Relaxed structures from a DFT study of one Ar atom in amorphous Al3O3N

They can include metastable forms, forms that only their symmetry keeps from distorting, and reference structures, such as a clean host or a free molecule. Many lattices were held, and may come from another functional. Learned potentials proposed many of the starting structures, and made any amorphous part.

A cell of the film with one added Ar (48 Al, 1 Ar, 16 N and 48 O atoms), relaxed in r2SCAN+rVV10:
113
Lattice="10.8304 -0.0225 -0.1457 -0.0193 10.6242 0.0151 -0.1452 0.0149 10.4436" pbc="T T T"
Al 6.177 1.226 -0.031
Al 8.2 7.226 0.021
O 9.588 3.405 0.124
Al 2.081 8.933 0.123
Al 0.402 5.982 0.429
O 3.622 7.995 0.384
Al 8.905 10.554 0.372
Al 1.397 1.06 0.538
O 7.547 5.426 0.49
O 6.947 2.735 0.592
O 9.136 8.742 0.583
O 5.327 10.398 0.564
O 0.874 7.599 0.696
Al 5.941 6.05 0.78
N 6.547 7.813 0.855
Al 3.826 0.565 1.337
O 4.79 2.056 1.337
N 4.382 5.401 1.502
Al 10.65 8.665 1.627
O 8.124 0.888 1.716
O 1.403 9.601 1.693
Ar 2.188 3.953 1.767
Al 10.035 3.624 1.927
O 0.055 5.239 2.025
O 2.269 1.352 2.092
Al 4.559 3.591 2.175
Al 7.122 2.481 2.42
Al 6.708 8.001 2.677
O 3.979 10.032 2.738
O 10.007 9.908 2.77
N 8.575 3.495 3.04
Al 3.995 6.406 3.042
O 10.442 7.487 2.984
O 6.033 3.881 3.144
Al 2.438 9.163 3.055
Al 8.478 0.01 3.156
O 0.235 2.677 3.213
O 7.791 6.662 3.182
Al 0.834 6.3 3.281
N 2.406 7.31 3.321
Al 1.984 2.29 3.571
O 5.31 7.451 3.572
N 7.023 9.56 3.588
O 3.676 3.059 3.705
O 6.359 1.391 3.802
Al 5.34 10.421 3.812
Al 7.746 4.938 3.958
Al 9.183 7.19 4.15
Al 9.503 2.601 4.397
O 1.567 9.937 4.39
O 9.402 0.821 4.523
Al 10.595 10.028 4.529
Al 4.938 4.055 4.815
N 3.988 5.629 4.77
O 9.245 5.615 4.903
O 1.01 5.763 4.988
O 6.524 5.188 5.223
Al 2.552 6.661 5.159
N 9.216 8.712 5.162
Al 5.523 6.671 5.325
O 2.038 1.979 5.371
Al 7.52 9.335 5.362
N 4.349 10.448 5.415
Al 6.56 1.726 5.573
O 10.516 3.365 5.568
O 7.935 2.833 5.654
Al 3.693 1.471 5.956
O 6.232 8.283 5.95
Al 2.37 9.807 6.034
Al 10.598 5.135 6.096
N 5.05 2.719 6.218
N 2.669 8.006 6.439
N 7.027 0.152 6.515
O 0.501 9.867 6.535
Al 0.922 2.616 6.647
Al 10.009 8.656 6.759
Al 5.458 9.723 6.779
O 5.135 6.419 7.094
N 10.621 6.981 7.2
O 2.88 0.527 7.305
Al 8.124 3.498 7.272
O 1.234 4.149 7.481
O 9.327 4.735 7.47
Al 4.006 7.595 7.734
O 0.297 1.554 7.882
Al 1.441 7.609 7.852
O 9.336 9.799 7.949
Al 8.078 0.427 8.012
Al 5.09 3.134 8.109
Al 9.293 6.288 8.24
O 8.7 2.118 8.263
Al 6.238 5.874 8.322
N 6.752 4.076 8.427
N 4.731 9.189 8.439
Al 0.174 10.506 8.503
O 7.658 6.957 8.6
O 2.758 6.815 8.671
Al 3.775 0.208 8.816
O 5.094 1.492 8.877
O 3.699 3.848 8.861
O 1.154 9.036 8.899
Al 1.994 3.934 9.057
Al 10.252 2.247 9.31
O 5.079 6.253 9.608
O 7.444 0.266 9.657
O 1.125 2.691 10.026
O 9.576 6.253 9.953
N 10.405 0.553 10.129
Al 7.718 3.899 10.128
O 1.691 5.316 10.153
N 2.669 0.123 10.259
Al 3.345 6.207 10.266
Al 5.09 8.775 10.342

A cell of the film (48 Al, 16 N and 48 O atoms), relaxed in r2SCAN+rVV10:
112
Lattice="10.8304 -0.0225 -0.1457 -0.0193 10.6242 0.0151 -0.1452 0.0149 10.4436" pbc="T T T"
Al 6.554 0.926 0.039
Al 8.26 7.059 -0.012
O 9.346 3.234 0.1
Al 2.102 8.971 0.141
Al 9.039 10.31 0.26
Al 0.502 5.872 0.42
Al 1.424 1.147 0.51
O 7.497 5.341 0.537
O 3.711 8.048 0.46
O 9.253 8.519 0.452
O 5.327 10.348 0.505
O 6.547 2.661 0.696
O 1.016 7.503 0.657
Al 5.913 6.042 0.767
N 6.605 7.778 0.791
O 7.988 0.662 1.326
Al 3.841 0.454 1.415
N 4.288 5.749 1.521
Al 10.675 8.503 1.576
O 1.329 9.594 1.687
Al 9.786 3.636 1.833
O 0.019 5.111 1.941
O 2.306 1.519 2.066
Al 4.021 7.478 2.297
O 5.008 1.291 2.426
Al 6.375 2.588 2.559
Al 6.852 8.033 2.613
O 3.879 9.614 2.636
O 9.792 9.831 2.578
O 10.761 2.57 2.877
Al 8.25 0.242 2.997
N 8.295 3.597 2.996
O 10.716 7.368 2.953
O 2.219 4.291 3.069
Al 3.893 4.836 3.057
Al 2.219 9.14 3.133
Al 1.085 5.921 3.222
O 7.993 6.782 3.163
Al 1.679 2.618 3.341
N 2.486 7.315 3.296
O 5.256 3.711 3.398
O 5.405 7.421 3.43
N 6.965 9.614 3.488
Al 5.276 10.531 3.599
O 6.866 1.437 3.873
Al 7.979 5.123 3.975
Al 9.444 7.235 4.106
Al 10.435 10.066 4.247
Al 9.365 2.653 4.338
O 9.371 0.855 4.369
O 1.413 9.996 4.414
N 4.061 5.549 4.827
O 9.391 5.68 4.915
O 1.108 5.824 5.043
O 6.663 5.29 5.13
Al 2.662 6.688 5.083
N 9.293 8.76 5.091
O 2.186 2.175 5.16
Al 5.23 4.184 5.157
Al 5.54 6.737 5.182
Al 7.542 9.342 5.222
N 4.351 10.496 5.274
O 10.589 3.368 5.397
Al 6.711 1.692 5.603
O 8.013 2.872 5.737
O 6.242 8.289 5.83
Al 3.733 1.5 5.878
Al 2.387 9.822 6.023
N 5.163 2.664 6.236
Al -0.095 5.144 6.249
N 2.781 8.016 6.393
N 7.066 0.084 6.452
Al 0.978 2.63 6.53
Al 10.106 8.644 6.685
Al 5.452 9.715 6.656
O 0.677 9.776 6.701
O 5.236 6.394 7.035
N 10.686 6.975 7.202
O 2.99 0.585 7.273
Al 8.195 3.446 7.372
O 1.254 4.144 7.436
O 9.409 4.674 7.448
Al 4.069 7.544 7.692
O 0.347 1.569 7.797
Al 1.503 7.674 7.818
Al 8.133 0.286 7.92
O 9.433 9.752 7.874
Al 5.155 2.978 8.174
Al 9.381 6.226 8.229
O 8.681 1.978 8.251
Al 6.274 5.806 8.304
N 4.772 9.159 8.372
Al 0.272 10.489 8.432
N 6.76 4 8.464
O 7.716 6.837 8.6
O 2.794 6.838 8.679
Al 3.874 0.223 8.842
O 3.674 3.612 8.777
O 5.299 1.374 8.937
O 1.26 9.039 8.95
Al 1.993 3.854 9.039
Al 10.193 2.173 9.296
O 7.517 10.531 9.526
O 5.078 6.166 9.571
O 9.653 6.091 9.94
O 1.007 2.735 10.037
N 10.478 0.484 10.059
Al 7.493 3.758 10.241
O 1.822 5.177 10.221
Al 5.225 8.771 10.213
N 2.717 0.179 10.287
Al 3.338 6.166 10.252

A cell of the film (48 Al, 16 N and 48 O atoms), relaxed in r2SCAN+rVV10:
112
Lattice="10.8304 -0.0225 -0.1457 -0.0193 10.6242 0.0151 -0.1452 0.0149 10.4436" pbc="T T T"
Al 8.219 7.189 0.035
O 9.562 3.393 0.095
Al 2.089 8.955 0.102
Al 8.92 10.545 0.325
O 3.641 8.035 0.37
Al 1.392 1.124 0.468
O 7.511 5.399 0.476
Al 0.5 5.911 0.457
O 9.164 8.721 0.549
O 6.934 2.705 0.572
O 5.325 10.425 0.555
O 0.93 7.561 0.657
Al 5.907 6.045 0.769
N 6.553 7.8 0.836
O 4.701 2.118 1.201
Al 3.796 0.612 1.291
N 4.299 5.436 1.473
Al 10.676 8.616 1.598
O 8.186 0.885 1.678
O 1.407 9.591 1.675
Al 10.049 3.606 1.878
O 2.234 1.463 2.005
Al 4.411 3.635 2.037
O 0.31 5.079 2.027
Al 7.07 2.525 2.403
Al 6.731 7.995 2.656
O 3.949 10.096 2.709
O 10.017 9.822 2.779
O 10.465 7.369 2.894
N 8.553 3.534 3.006
Al 3.986 6.41 3.046
Al 2.438 9.174 3.042
Al 8.507 -0.008 3.105
O 5.886 3.82 3.063
O 0.172 2.641 3.172
O 7.835 6.677 3.164
Al 0.908 6.234 3.276
N 2.419 7.332 3.339
Al 1.91 2.389 3.475
O 3.401 3.353 3.473
O 5.33 7.445 3.535
N 7.036 9.561 3.554
O 6.335 1.385 3.743
Al 5.341 10.406 3.773
Al 7.834 4.988 3.972
Al 9.241 7.2 4.118
Al 9.499 2.601 4.358
O 1.568 9.932 4.385
O 9.404 0.815 4.481
Al 10.6 10.025 4.526
Al 4.926 4.089 4.705
N 4.008 5.67 4.787
O 9.281 5.639 4.914
O 1.035 5.767 5.005
O 6.531 5.18 5.14
N 9.238 8.702 5.146
Al 2.566 6.679 5.175
O 2.062 2.018 5.295
Al 5.546 6.673 5.314
Al 7.539 9.338 5.327
N 4.35 10.42 5.384
Al 6.556 1.725 5.51
O 10.522 3.368 5.53
O 7.936 2.83 5.615
Al 3.678 1.443 5.913
O 6.263 8.276 5.922
Al 2.37 9.783 6.022
N 5.025 2.716 6.092
Al 10.63 5.131 6.116
N 7.025 0.154 6.471
N 2.677 7.999 6.466
O 0.501 9.852 6.529
Al 0.946 2.634 6.606
Al 5.465 9.704 6.75
Al 10.006 8.634 6.757
O 5.173 6.427 7.092
Al 8.131 3.486 7.239
N 10.626 6.969 7.224
O 2.869 0.52 7.262
O 1.207 4.172 7.479
O 9.332 4.719 7.469
O 0.316 1.567 7.841
Al 4.012 7.563 7.763
Al 1.44 7.615 7.862
O 9.331 9.798 7.92
Al 8.069 0.419 7.975
Al 5.091 3.109 8.005
O 8.699 2.103 8.22
Al 6.249 5.856 8.331
Al 9.334 6.248 8.29
N 6.745 4.05 8.386
N 4.738 9.182 8.424
Al 0.175 10.515 8.464
O 7.695 6.911 8.631
O 3.682 3.768 8.726
O 2.732 6.798 8.697
Al 3.768 0.205 8.774
O 5.116 1.465 8.787
O 1.15 9.049 8.887
Al 2.013 3.929 9.052
Al 10.242 2.257 9.264
O 7.441 0.252 9.622
O 5.055 6.227 9.592
O 1.091 2.73 10.009
O 9.628 6.183 10.013
N 10.409 0.561 10.077
Al 7.695 3.876 10.106
N 2.658 0.145 10.217
Al 6.021 1.243 10.347
O 1.809 5.211 10.269
Al 3.324 6.239 10.309
Al 5.108 8.801 10.334

A cell of the film with one added Ar (48 Al, 1 Ar, 16 N and 48 O atoms), relaxed in r2SCAN+rVV10:
113
Lattice="10.8523 -0.1464 0.0521 -0.1467 10.4098 0.0056 0.0527 0.005 10.5906" pbc="T T T"
Al 7.657 1.558 0.073
Al 4.685 2.718 0.1
N 0.335 4.276 0.169
O 4.046 1.089 0.314
Al 2.394 0.352 0.41
O 9.159 2.359 0.481
Ar 7.192 5.149 0.474
O 5.578 9.609 0.653
N 0.821 1.185 0.784
Al 2.035 4.538 0.803
N 4.788 6.621 0.879
Al 3.129 7.522 0.856
Al 0.602 7.198 1.093
Al 10.023 10.264 1.05
N 9.837 6.143 1.258
O 7.657 8.071 1.387
N 2.921 9.348 1.617
O 5.072 3.456 1.67
O 7.104 1.741 1.779
N 2.042 6.238 1.808
N -0.084 8.828 1.797
Al 6.101 7.417 1.934
Al 10.215 4.45 2.106
Al 4.837 5.192 2.111
Al 9.197 7.618 2.147
Al 4.659 9.906 2.222
Al 8.808 2.189 2.286
O 2.168 3.555 2.264
O 9.208 0.36 2.446
Al 1.144 2.156 2.41
O 8.467 3.979 2.487
O 10.438 2.679 2.747
O 6.382 5.898 2.785
Al 5.855 2.333 2.865
Al 1.456 9.45 2.865
O 5.492 8.561 3.144
O 1.509 0.791 3.396
O 5.176 0.775 3.421
O 3.845 5.166 3.549
Al 2.015 5.353 3.536
Al 7.44 4.795 3.649
O 0.232 4.986 3.614
O 8.624 8.055 3.803
Al 8.651 9.829 3.873
N 6.173 3.528 4.258
O 7.655 0.54 4.595
N 1.56 9.072 4.649
O 8.784 5.381 4.66
Al 4.478 4.101 4.812
Al 5.628 8.012 4.832
Al 0.867 0.445 5.042
O 8.687 2.865 4.978
Al 10.069 4.058 4.964
O 3.375 2.855 5.109
O 9.873 10.167 5.065
Al 5.888 0.447 5.249
O 6.718 6.717 5.167
Al 8.581 6.996 5.314
N 1.925 5.987 5.399
O 3.999 7.857 5.356
O 0.113 2.124 5.452
Al 9.18 1.259 5.551
Al 1.04 7.635 5.679
Al 7.133 3.104 5.807
Al 3.015 9.3 5.812
O 6.189 9.245 5.939
O 4.158 0.356 5.959
O 10.17 7.524 6.089
O 4.732 5.172 6.188
Al 3.495 6.471 6.374
O 6.359 1.677 6.486
Al 3.066 1.963 6.547
O 1.779 0.61 6.66
Al 6.343 5.893 6.74
N 10.464 4.301 6.797
Al 1.425 4.895 6.852
N 7.286 4.331 7.103
O 8.162 6.704 7.118
Al 0.057 2.621 7.214
N 2.09 8.343 7.209
O 9.108 1.432 7.279
O 1.851 3.205 7.298
Al 9.03 5.138 7.596
O 5.433 7.211 7.588
Al 6.478 8.768 7.716
Al 9.523 7.908 7.772
O 8.23 9.212 7.763
O 4.192 2.525 7.939
N 2.747 5.714 8.017
Al 1.409 9.88 8.023
Al 5.667 1.532 8.086
O 10.592 9.323 8.385
Al 9.427 0.161 8.496
Al 3.738 4.238 8.522
O 5.477 10.201 8.504
Al 2.424 7.37 8.722
O 0.034 1.741 8.788
O 10.069 6.484 8.753
Al 6.978 4 8.871
O 5.41 5.012 9.023
O 8.736 4.394 9.214
O 2.552 10.212 9.343
Al 5.31 6.816 9.494
O 6.718 7.935 9.456
N 6.37 2.389 9.624
O 3.931 8.043 9.594
Al 4.361 9.823 9.842
Al 9.987 5.35 10.12
N 8.7 -0.043 10.283
O 3.357 3.832 10.257
O 1.624 7.525 10.258
Al 10.857 2.379 10.393
Al 7.275 9.096 10.61

A cell of the film with one added Ar (48 Al, 1 Ar, 16 N and 48 O atoms), relaxed in r2SCAN+rVV10:
113
Lattice="10.8523 -0.1464 0.0521 -0.1467 10.4098 0.0056 0.0527 0.005 10.5906" pbc="T T T"
Al 4.712 2.802 0.036
Al 7.663 1.622 0.088
Al 7.172 9.213 0.085
O 4.029 1.163 0.236
N 0.387 4.171 0.295
Al 2.406 0.394 0.43
O 9.198 2.336 0.528
O 5.554 9.71 0.706
N 0.815 1.176 0.832
Al 2.077 4.521 0.89
N 4.807 6.7 0.927
Al 3.153 7.558 0.86
Al 0.649 7.194 1.15
Al 10.016 10.272 1.092
N 9.902 6.117 1.232
O 7.674 8.133 1.391
O 5.084 3.488 1.633
N 2.928 9.388 1.635
O 7.107 1.729 1.792
N 2.091 6.24 1.835
N -0.087 8.822 1.833
Al 6.154 7.419 1.944
Al 10.217 4.443 2.076
Al 4.878 5.224 2.083
Al 9.203 7.565 2.129
Al 8.8 2.179 2.337
O 2.212 3.524 2.338
O 8.458 3.97 2.322
Al 4.661 9.876 2.28
O 9.206 0.35 2.486
Al 1.128 2.172 2.454
O 6.482 5.861 2.66
Al 5.83 2.335 2.828
O 10.419 2.688 2.882
Al 1.466 9.469 2.872
O 5.507 8.525 3.191
O 1.499 0.795 3.419
O 5.183 0.779 3.43
Al 7.454 4.71 3.525
O 0.247 5.007 3.568
O 3.878 5.187 3.553
Al 2.02 5.362 3.592
O 8.601 7.977 3.776
Al 8.675 9.747 3.878
N 6.169 3.518 4.224
O 7.663 0.405 4.636
O 8.769 5.265 4.554
N 1.622 9.082 4.65
O 8.626 2.751 4.82
Al 10.092 3.895 4.821
Al 4.484 4.083 4.796
Al 5.626 7.935 4.875
Al 0.884 0.435 5.064
O 9.886 10.113 5.091
Al 5.918 0.412 5.224
O 3.33 2.885 5.157
O 6.756 6.672 5.235
Al 8.602 6.845 5.238
O 0.1 2.081 5.447
O 3.998 7.713 5.399
Al 9.156 1.211 5.53
N 1.84 5.954 5.485
Al 1.079 7.637 5.644
Al 7.159 3.128 5.798
Al 3.071 9.186 5.811
O 4.156 0.284 5.876
O 10.193 7.561 5.874
O 6.086 9.214 5.961
O 4.751 5.121 6.181
O 6.287 1.715 6.437
Al 3.235 1.768 6.431
Al 3.44 6.308 6.399
N 10.315 4.186 6.617
O 1.796 0.708 6.678
Al 6.296 5.839 6.792
Al 1.067 5.144 7.149
O 8.398 6.737 7.148
O 9.037 1.525 7.236
Al 0.006 2.648 7.19
N 7.311 4.333 7.154
N 2.07 8.373 7.225
Al 9.431 8.258 7.32
O 1.657 3.415 7.613
Al 9.089 5.088 7.605
O 5.509 7.19 7.641
O 8.116 9.39 7.629
Al 6.39 8.832 7.74
O 4.08 2.447 7.921
Al 1.414 9.925 7.989
Al 5.675 1.616 8.086
N 2.807 5.739 8.079
O 10.536 9.473 8.088
Al 9.371 0.292 8.477
Al 3.119 3.964 8.463
O 10.783 5.794 8.506
O 5.402 10.286 8.476
Al 2.452 7.39 8.746
O 10.783 1.608 8.843
Al 7.021 4.113 8.984
O 8.676 4.647 9.368
O 5.727 5.161 9.393
O 2.481 10.226 9.366
O 6.639 8.143 9.473
N 6.4 2.437 9.61
Al 5.364 6.867 9.564
O 3.939 8.101 9.621
Ar 9.318 7.694 9.696
Al 4.347 9.89 9.854
Al 10.181 5.236 10.109
O 3.304 3.816 10.248
N 8.683 0.016 10.266
O 1.628 7.556 10.29
Al 0.023 2.474 10.373

A cell of the film with one added Ar (48 Al, 1 Ar, 16 N and 48 O atoms), relaxed in r2SCAN+rVV10:
113
Lattice="10.8523 -0.1464 0.0521 -0.1467 10.4098 0.0056 0.0527 0.005 10.5906" pbc="T T T"
Al 4.656 2.671 0.086
Al 7.238 9.072 0.111
N 0.244 4.32 0.251
Al 2.409 0.321 0.423
O 4.079 1.034 0.392
O 9.12 2.333 0.362
O 5.561 9.506 0.574
N 0.859 1.207 0.731
Al 1.979 4.531 0.825
N 4.814 6.598 0.847
Al 10.1 10.166 0.781
Al 3.135 7.457 0.881
Al 0.6 7.133 1.108
N 9.796 6.138 1.472
O 5.109 3.422 1.619
O 7.673 8.187 1.566
N 2.922 9.289 1.586
O 7.073 1.644 1.693
N -0.025 8.806 1.748
N 2.059 6.19 1.836
Al 6.143 7.361 1.911
Al 4.875 5.147 2.02
Al 8.821 2.067 2.134
O 9.201 0.268 2.176
Al 10.192 4.365 2.214
Al 4.63 9.883 2.151
O 2.142 3.548 2.299
O 8.436 3.842 2.306
Al 9.242 7.688 2.266
Al 1.143 2.106 2.391
O 6.458 5.791 2.604
O 10.411 2.563 2.706
Al 5.892 2.286 2.799
Al 1.472 9.418 2.848
O 5.387 8.487 3.079
O 1.694 0.782 3.353
O 5.163 0.752 3.361
Al 7.433 4.634 3.446
O 3.931 5.115 3.495
Al 2.066 5.191 3.505
O 0.263 4.89 3.645
Al 8.616 9.999 3.714
O 8.654 8.234 3.89
N 6.226 3.441 4.232
O 7.704 0.808 4.428
O 8.564 5.436 4.447
O 10.137 0.061 4.62
N 1.568 9.043 4.65
Al 4.565 4.097 4.796
Al 5.563 8.091 4.777
Al 0.983 0.489 4.986
Al 5.87 0.619 5.133
O 8.886 3.126 5.117
Al 10.065 4.705 5.13
O 3.43 2.9 5.177
O 6.711 6.884 5.181
Al 8.577 7.006 5.206
Al 9.403 1.477 5.391
N 2.049 5.857 5.355
O 10.342 6.649 5.43
Al 1.091 7.478 5.545
O 0.345 2.11 5.556
O 4.034 7.927 5.577
O 6.22 9.412 5.733
Al 7.259 3.141 5.815
O 4.167 0.395 5.944
Al 2.921 9.355 5.941
O 4.865 5.235 6.13
Al 3.53 6.385 6.318
O 6.386 1.73 6.47
Al 3.083 1.944 6.569
Ar 10.059 8.908 6.594
O 1.856 0.499 6.722
Al 6.437 5.954 6.697
Al 1.485 4.899 6.886
N 10.503 4.375 6.982
O 9.161 1.244 7.115
O 8.275 6.685 7.06
Al 0.115 2.69 7.221
N 7.313 4.358 7.173
N 1.936 8.301 7.255
O 1.925 3.23 7.407
Al 6.311 9.011 7.447
O 5.733 7.309 7.708
Al 9.023 5.118 7.793
Al 5.662 1.556 8.048
O 4.186 2.508 7.962
N 2.825 5.714 7.981
O 7.974 9.208 7.978
Al 1.345 9.83 8.177
O 5.397 10.215 8.438
Al 9.439 0.25 8.563
Al 3.633 4.168 8.553
Al 8.5 7.627 8.573
Al 2.471 7.342 8.714
O 10.742 1.791 8.83
Al 6.84 4.027 8.921
O 9.792 6.53 9.048
O 5.347 5.004 9.104
O 10.678 9.624 9.111
O 2.619 10.187 9.36
O 8.41 4.571 9.502
O 4.022 8.006 9.514
N 6.312 2.373 9.597
Al 5.419 6.782 9.554
O 7.12 7.533 9.771
Al 4.347 9.778 9.816
N 8.586 -0.032 10.232
O 3.283 3.769 10.283
O 1.694 7.418 10.272
Al 10.843 2.426 10.422
Al 9.737 5.349 10.401
Al 7.658 1.55 10.59

A cell of the film with one added Ar (48 Al, 1 Ar, 16 N and 48 O atoms), relaxed in r2SCAN+rVV10:
113
Lattice="10.8523 -0.1464 0.0521 -0.1467 10.4098 0.0056 0.0527 0.005 10.5906" pbc="T T T"
Al 4.669 2.785 0.116
Al 7.357 9.074 0.131
N 0.251 4.309 0.266
O 9.123 2.328 0.428
Al 2.513 0.422 0.475
O 5.654 9.632 0.497
O 4.103 1.223 0.749
N 0.875 1.194 0.799
Al 1.981 4.56 0.814
N 4.901 6.721 0.968
Al 3.186 7.517 0.952
Al 10.085 10.205 1.017
Al 0.593 7.198 1.091
N 9.82 6.15 1.457
O 7.83 8.167 1.529
O 5.166 3.58 1.611
N 2.966 9.354 1.601
O 7.068 1.687 1.733
N 2.043 6.219 1.847
N -0.013 8.84 1.835
Al 6.276 7.466 1.988
Al 4.963 5.271 2.094
Al 4.678 10.053 2.077
Al 8.795 2.12 2.203
Al 10.2 4.42 2.194
O 2.159 3.571 2.298
O 9.212 0.331 2.392
Al 1.136 2.146 2.426
O 8.434 3.892 2.389
Al 9.348 7.607 2.54
O 10.405 2.616 2.725
O 6.552 5.888 2.695
Al 5.836 2.377 2.795
Al 1.516 9.521 2.822
O 5.474 8.65 3.039
O 5.164 0.843 3.383
O 1.544 0.826 3.451
Al 2.083 5.121 3.472
O 3.924 5.185 3.504
Al 7.436 4.676 3.553
O 0.255 4.822 3.699
Al 8.524 9.919 3.84
O 8.092 8.243 3.901
O 10.132 7.175 4.219
N 6.147 3.523 4.258
O 7.635 0.7 4.558
N 1.598 9.057 4.604
O 8.633 5.241 4.676
Al 0.905 7.39 4.733
Al 5.655 8.061 4.697
Al 4.492 4.192 4.839
Al 10.006 4.056 5.025
O 9.827 10.154 5.019
Al 0.836 0.413 5.053
Al 5.837 0.574 5.125
O 8.682 2.87 5.108
O 3.325 2.979 5.102
Al 8.471 6.936 5.113
O 6.623 6.708 5.201
N 1.91 5.964 5.287
O 4.046 7.861 5.293
O 0.113 2.117 5.495
Al 9.171 1.252 5.58
O 4.117 0.408 5.832
Al 7.11 3.162 5.835
Al 3.03 9.269 5.798
O 6.154 9.361 5.768
O 4.638 5.293 6.225
Al 3.083 1.89 6.416
Al 3.339 6.604 6.357
O 6.308 1.722 6.472
O 1.777 0.588 6.662
Al 6.242 5.912 6.747
Al 1.344 4.982 6.786
Ar 10.73 7.873 6.821
N 10.41 4.335 6.86
O 8.385 6.688 6.96
Al 0.036 2.643 7.233
N 7.207 4.369 7.188
O 9.154 1.343 7.314
O 1.851 3.277 7.307
N 2.538 8.45 7.37
Al 6.429 8.994 7.445
Al 8.953 5.079 7.705
O 5.774 7.333 7.739
O 8.174 9.209 7.833
O 4.081 2.443 7.901
N 2.627 5.694 7.991
Al 5.612 1.562 8.064
Al 1.622 9.895 8.124
Al 3.176 3.964 8.426
O 5.494 10.202 8.401
Al 8.574 7.62 8.496
Al 9.577 0.162 8.578
O 0.01 9.727 8.738
O 0.043 1.945 8.825
Al 2.563 7.339 8.779
Al 6.85 4.026 8.974
O 9.794 6.494 9.037
O 5.515 5.08 9.316
O 8.493 4.477 9.436
O 2.811 10.374 9.408
N 6.29 2.35 9.612
O 4.089 7.947 9.623
Al 5.531 6.796 9.664
O 7.199 7.631 9.702
Al 4.448 9.677 9.728
O 3.221 3.75 10.223
N 8.742 -0.049 10.276
O 1.73 7.514 10.302
Al 9.751 5.338 10.381
Al 10.849 2.407 10.468
Al 7.672 1.529 10.612

A cell of the film (48 Al, 16 N and 48 O atoms), relaxed in r2SCAN+rVV10:
112
Lattice="10.8523 -0.1464 0.0521 -0.1467 10.4098 0.0056 0.0527 0.005 10.5906" pbc="T T T"
Al 7.652 1.551 0.048
Al 4.683 2.756 0.028
N 0.283 4.311 0.183
O 4.058 1.109 0.271
Al 2.417 0.373 0.404
O 9.17 2.325 0.445
O 5.593 9.624 0.635
N 0.842 1.203 0.794
Al 1.996 4.565 0.811
N 4.797 6.648 0.897
Al 3.141 7.532 0.862
Al 10.182 -0.132 1.036
Al 0.607 7.22 1.105
N 9.837 6.174 1.333
O 7.69 8.109 1.378
O 5.083 3.449 1.614
N 2.941 9.366 1.619
O 7.115 1.714 1.758
N 2.039 6.253 1.811
N -0.067 8.855 1.805
Al 6.157 7.395 1.894
Al 10.208 4.458 2.136
Al 4.906 5.182 2.051
Al 8.816 2.18 2.24
Al 9.206 7.654 2.169
Al 4.693 9.883 2.214
O 2.151 3.591 2.282
O 9.216 0.358 2.441
Al 1.146 2.173 2.417
O 8.46 3.958 2.391
O 6.509 5.832 2.596
O 10.43 2.672 2.75
Al 5.864 2.328 2.822
Al 1.475 9.477 2.863
O 5.529 8.527 3.124
O 1.535 0.82 3.411
O 5.206 0.763 3.409
O 3.893 5.172 3.499
Al 2.036 5.333 3.519
Al 7.474 4.764 3.579
O 0.243 4.963 3.647
O 8.636 8.071 3.825
Al 8.679 9.842 3.882
N 6.186 3.525 4.225
O 7.679 0.533 4.617
O 8.794 5.358 4.623
N 1.571 9.09 4.648
Al 4.491 4.105 4.775
Al 5.64 7.98 4.81
Al 0.888 0.477 5.047
O 8.677 2.877 5.008
Al 10.072 4.046 5.005
O 3.371 2.871 5.111
O 6.714 6.662 5.115
O 9.902 10.209 5.069
Al 5.915 0.43 5.229
Al 8.588 6.964 5.299
O 4.012 7.816 5.341
N 1.932 5.99 5.39
O 0.131 2.193 5.47
Al 9.18 1.278 5.563
Al 1.05 7.645 5.665
Al 7.116 3.131 5.818
Al 3.042 9.252 5.788
O 4.156 0.33 5.911
O 6.185 9.216 5.925
O 10.18 7.504 6.085
O 4.746 5.151 6.162
Al 3.521 6.436 6.396
O 6.334 1.684 6.464
Al 3.142 1.868 6.481
O 1.77 0.655 6.672
Al 6.344 5.871 6.727
N 10.413 4.313 6.877
Al 1.353 4.98 6.852
O 8.148 6.704 7.091
Al 0.045 2.633 7.244
N 7.27 4.313 7.171
N 2.108 8.348 7.204
O 9.141 1.435 7.296
O 1.885 3.287 7.374
O 5.424 7.167 7.59
Al 8.966 5.16 7.712
Al 6.473 8.737 7.713
O 8.229 9.208 7.74
Al 9.52 7.904 7.759
O 4.139 2.424 7.944
N 2.713 5.707 8.026
Al 1.42 9.884 8.015
Al 5.682 1.525 8.084
Al 3.251 3.978 8.45
O 10.599 9.323 8.357
Al 9.424 0.139 8.49
O 5.476 10.187 8.474
Al 2.446 7.377 8.731
O 0.085 1.764 8.801
O 10.022 6.49 8.786
Al 6.899 4.048 8.965
O 5.502 5.035 9.299
O 2.549 10.2 9.342
O 8.512 4.607 9.44
O 6.724 7.943 9.444
Al 5.339 6.788 9.547
N 6.371 2.366 9.607
O 3.948 8.04 9.597
Al 4.371 9.827 9.831
O 3.24 3.762 10.233
Al 9.882 5.418 10.223
N 8.716 -0.049 10.264
O 1.626 7.537 10.261
Al 0.019 2.543 10.355
Al 7.287 9.103 10.593
